Relaxed crystal structures

LaTa2O6 (C2/m), relaxed in r2SCAN+rVV10:
{"group": "C2/m", "cell": {"a": 9.517, "b": 4.045, "c": 7.237, "beta": 114.61}, "sites": [["La", "2a", 0, 0, 0], ["Ta", "4i", 0.1836, 0, 0.5961], ["O", "4i", 0.0092, 0, 0.6774], ["O", "4i", 0.3082, 0, 0.4069], ["O", "4i", 0.3417, 0, 0.8626]]}

PbPa2O6 (P-31m), relaxed in r2SCAN+rVV10:
{"group": "P-31m", "cell": {"a": 6.034, "c": 4.787}, "sites": [["Pb", "1a", 0, 0, 0], ["Pa", "2d", "1/3", "2/3", 0.5], ["O", "6k", 0.3674, 0, 0.2817]]}

InPa2O6 (P-3m1), relaxed in r2SCAN+rVV10:
{"group": "P-3m1", "cell": {"a": 3.884, "c": 19.285}, "sites": [["In", "1a", 0, 0, 0], ["In", "1b", 0, 0, 0.5], ["Pa", "2d", "1/3", "2/3", 0.1501], ["Pa", "2d", "1/3", "2/3", 0.6851], ["O", "2d", "1/3", "2/3", 0.0384], ["O", "2c", 0, 0, 0.1163], ["O", "2d", "1/3", "2/3", 0.8155], ["O", "2d", "1/3", "2/3", 0.2612], ["O", "2c", 0, 0, 0.3285], ["O", "2d", "1/3", "2/3", 0.5855]]}

TlPa2O6 (P-3m1), relaxed in r2SCAN+rVV10:
{"group": "P-3m1", "cell": {"a": 3.874, "c": 19.782}, "sites": [["Tl", "1a", 0, 0, 0], ["Tl", "1b", 0, 0, 0.5], ["Pa", "2d", "1/3", "2/3", 0.1561], ["Pa", "2d", "1/3", "2/3", 0.6829], ["O", "2d", "1/3", "2/3", 0.0435], ["O", "2c", 0, 0, 0.1254], ["O", "2d", "1/3", "2/3", 0.8102], ["O", "2d", "1/3", "2/3", 0.2644], ["O", "2c", 0, 0, 0.3304], ["O", "2d", "1/3", "2/3", 0.5861]]}

InPa2O6 (P21/m), no spin, relaxed in r2SCAN+rVV10:
{"group": "P2_1/m", "cell": {"a": 6.733, "b": 3.872, "c": 19.526, "beta": 90.26}, "sites": [["In", "2e", 0.2489, 0.25, 0.0148], ["In", "2e", 0.2492, 0.25, 0.498], ["Pa", "2e", 0.5813, 0.25, 0.6495], ["Pa", "2e", 0.5818, 0.25, 0.1855], ["Pa", "2e", 0.9169, 0.25, 0.3509], ["Pa", "2e", 0.9175, 0.25, 0.8101], ["O", "2e", 0.2443, 0.25, 0.1848], ["O", "2e", 0.2461, 0.25, 0.8336], ["O", "2e", 0.2559, 0.25, 0.6105], ["O", "2e", 0.2583, 0.25, 0.3791], ["O", "2e", 0.5346, 0.25, 0.0886], ["O", "2e", 0.5718, 0.25, 0.759], ["O", "2e", 0.5883, 0.25, 0.3177], ["O", "2e", 0.6077, 0.25, 0.5354], ["O", "2e", 0.8639, 0.25, 0.9071], ["O", "2e", 0.9051, 0.25, 0.2407], ["O", "2e", 0.9207, 0.25, 0.6839], ["O", "2e", 0.9428, 0.25, 0.4579]]}

GeTa2O6 (C2/c), relaxed in r2SCAN+rVV10:
{"group": "C2/c", "cell": {"a": 16.788, "b": 4.849, "c": 5.5, "beta": 90.21}, "sites": [["Ge", "4e", 0, 0.19, 0.25], ["Ta", "8f", 0.3322, 0.2544, 0.3314], ["O", "8f", 0.4318, 0.4211, 0.3986], ["O", "8f", 0.3582, 0.0482, 0.0579], ["O", "8f", 0.2179, 0.067, 0.3497]]}

GeTa2O6 (Cc), relaxed in r2SCAN+rVV10:
{"group": "Cc", "cell": {"a": 18.08, "b": 4.814, "c": 5.532, "beta": 108.64}, "sites": [["Ge", "4a", 0.4964, 0.6927, 0.775], ["Ta", "4a", 0.3311, 0.2559, 0.4081], ["Ta", "4a", 0.6687, 0.2572, 0.06], ["O", "4a", 0.434, 0.4232, 0.5176], ["O", "4a", 0.5714, 0.4207, 0.9356], ["O", "4a", 0.3587, 0.0423, 0.168], ["O", "4a", 0.6465, 0.0457, 0.3125], ["O", "4a", 0.2211, 0.0637, 0.3069], ["O", "4a", 0.7842, 0.0624, 0.1672]]}

Pa2SnO6 (P-1), relaxed in r2SCAN:
{"group": "P-1", "cell": {"a": 6.7, "b": 3.924, "c": 9.875, "alpha": 89.6, "beta": 89.03, "gamma": 89.42}, "sites": [["Sn", "2i", 0.2673, 0.3282, 0.0123], ["Pa", "2i", 0.5857, 0.2579, 0.3385], ["Pa", "2i", 0.9094, 0.2482, 0.6569], ["O", "2i", 0.5504, 0.3101, 0.1223], ["O", "2i", 0.8479, 0.2655, 0.8569], ["O", "2i", 0.2559, 0.2484, 0.3156], ["O", "2i", 0.2417, 0.2363, 0.7136], ["O", "2i", 0.5697, 0.2506, 0.5746], ["O", "2i", 0.9088, 0.2555, 0.4266]]}

Pa2SnO6 (P-1), relaxed in r2SCAN+rVV10:
{"group": "P-1", "cell": {"a": 6.715, "b": 7.754, "c": 9.911, "alpha": 90, "beta": 89.41, "gamma": 89.63}, "sites": [["Sn", "2i", 0.2565, 0.8827, 0.0171], ["Sn", "2i", 0.2698, 0.4151, 0.0221], ["Pa", "2i", 0.5833, 0.8751, 0.3403], ["Pa", "2i", 0.5854, 0.3778, 0.3364], ["Pa", "2i", 0.9159, 0.8762, 0.6555], ["Pa", "2i", 0.9101, 0.3748, 0.6575], ["O", "2i", 0.5254, 0.8762, 0.1404], ["O", "2i", 0.5581, 0.4106, 0.116], ["O", "2i", 0.1198, 0.0716, 0.1483], ["O", "2i", 0.1656, 0.6502, 0.1371], ["O", "2i", 0.2525, 0.8727, 0.3432], ["O", "2i", 0.2449, 0.3714, 0.2876], ["O", "2i", 0.2507, 0.8633, 0.7117], ["O", "2i", 0.2353, 0.3774, 0.7132], ["O", "2i", 0.5732, 0.8619, 0.5724], ["O", "2i", 0.5743, 0.3894, 0.5802], ["O", "2i", 0.9044, 0.8773, 0.425], ["O", "2i", 0.9131, 0.3763, 0.4296]]}

Pa2GeO6 (P-1), relaxed in r2SCAN+rVV10:
{"group": "P-1", "cell": {"a": 6.695, "b": 7.688, "c": 9.81, "alpha": 90.35, "beta": 89.06, "gamma": 89.29}, "sites": [["Ge", "2i", 0.2666, 0.8811, 0.0315], ["Ge", "2i", 0.2876, 0.444, 0.0248], ["Pa", "2i", 0.5851, 0.8751, 0.338], ["Pa", "2i", 0.587, 0.3767, 0.3338], ["Pa", "2i", 0.9156, 0.878, 0.6589], ["Pa", "2i", 0.9094, 0.3759, 0.6604], ["O", "2i", 0.5061, 0.8838, 0.1414], ["O", "2i", 0.5482, 0.4221, 0.1095], ["O", "2i", 0.1229, 0.0415, 0.1469], ["O", "2i", 0.1913, 0.6552, 0.1306], ["O", "2i", 0.2527, 0.8706, 0.3541], ["O", "2i", 0.2422, 0.3697, 0.2845], ["O", "2i", 0.2475, 0.8621, 0.7161], ["O", "2i", 0.2303, 0.3779, 0.719], ["O", "2i", 0.5707, 0.8601, 0.5745], ["O", "2i", 0.5708, 0.3926, 0.5834], ["O", "2i", 0.9019, 0.877, 0.4247], ["O", "2i", 0.9112, 0.3774, 0.4298]]}

Pa2GeO6 (P-1), relaxed in r2SCAN:
{"group": "P-1", "cell": {"a": 6.717, "b": 7.707, "c": 9.902, "alpha": 90.26, "beta": 88.95, "gamma": 89.18}, "sites": [["Ge", "2i", 0.2681, 0.8815, 0.0363], ["Ge", "2i", 0.2889, 0.4467, 0.0266], ["Pa", "2i", 0.5851, 0.8752, 0.3399], ["Pa", "2i", 0.5877, 0.3774, 0.3337], ["Pa", "2i", 0.9154, 0.8776, 0.6576], ["Pa", "2i", 0.9085, 0.3756, 0.6592], ["O", "2i", 0.5058, 0.8843, 0.1457], ["O", "2i", 0.548, 0.4241, 0.1101], ["O", "2i", 0.1236, 0.041, 0.1505], ["O", "2i", 0.1928, 0.6569, 0.1329], ["O", "2i", 0.2526, 0.8706, 0.3562], ["O", "2i", 0.2419, 0.3702, 0.286], ["O", "2i", 0.2473, 0.8596, 0.7153], ["O", "2i", 0.2286, 0.378, 0.7171], ["O", "2i", 0.5701, 0.8595, 0.574], ["O", "2i", 0.5699, 0.3932, 0.584], ["O", "2i", 0.9013, 0.878, 0.4251], ["O", "2i", 0.9112, 0.3772, 0.4311]]}

Pa2GeO6 (P-1), relaxed in r2SCAN+rVV10:
{"group": "P-1", "cell": {"a": 6.636, "b": 3.916, "c": 9.617, "alpha": 90.25, "beta": 88.2, "gamma": 89.11}, "sites": [["Ge", "2i", 0.2856, 0.3636, 0.0135], ["Pa", "2i", 0.5903, 0.2547, 0.3351], ["Pa", "2i", 0.9061, 0.2527, 0.6627], ["O", "2i", 0.5494, 0.3323, 0.1132], ["O", "2i", 0.8318, 0.287, 0.868], ["O", "2i", 0.2602, 0.2418, 0.3129], ["O", "2i", 0.2352, 0.2391, 0.719], ["O", "2i", 0.5667, 0.253, 0.5767], ["O", "2i", 0.9099, 0.255, 0.4248]]}

Pa2GeO6 (Cc), relaxed in r2SCAN+rVV10:
{"group": "Cc", "cell": {"a": 17.672, "b": 5.346, "c": 5.664, "beta": 79.89}, "sites": [["Ge", "4a", 0.496, 0.7009, 0.225], ["Pa", "4a", 0.3435, 0.267, 0.3178], ["Pa", "4a", 0.6611, 0.2713, 0.2422], ["O", "4a", 0.4357, 0.4726, 0.5006], ["O", "4a", 0.5821, 0.515, 0.0816], ["O", "4a", 0.3755, 0.0304, 0.028], ["O", "4a", 0.6288, -0.0073, 0.4983], ["O", "4a", 0.2304, 0.0572, 0.4054], ["O", "4a", 0.7795, 0.0562, 0.1443]]}

Pa2GeO6 (P21/m), relaxed in r2SCAN+rVV10:
{"group": "P2_1/m", "cell": {"a": 6.639, "b": 3.924, "c": 10.406, "beta": 102.04}, "sites": [["Pa", "2e", 0.1346, 0.25, 0.1548], ["Pa", "2e", 0.3631, 0.25, 0.8459], ["Ge", "2e", 0.3978, 0.25, 0.5012], ["O", "2e", 0.0533, 0.25, 0.9272], ["O", "2e", 0.1981, 0.25, 0.3587], ["O", "2e", 0.2855, 0.25, 0.6411], ["O", "2e", 0.4358, 0.25, 0.0705], ["O", "2e", 0.6785, 0.25, 0.8025], ["O", "2e", 0.8117, 0.25, 0.1864]]}
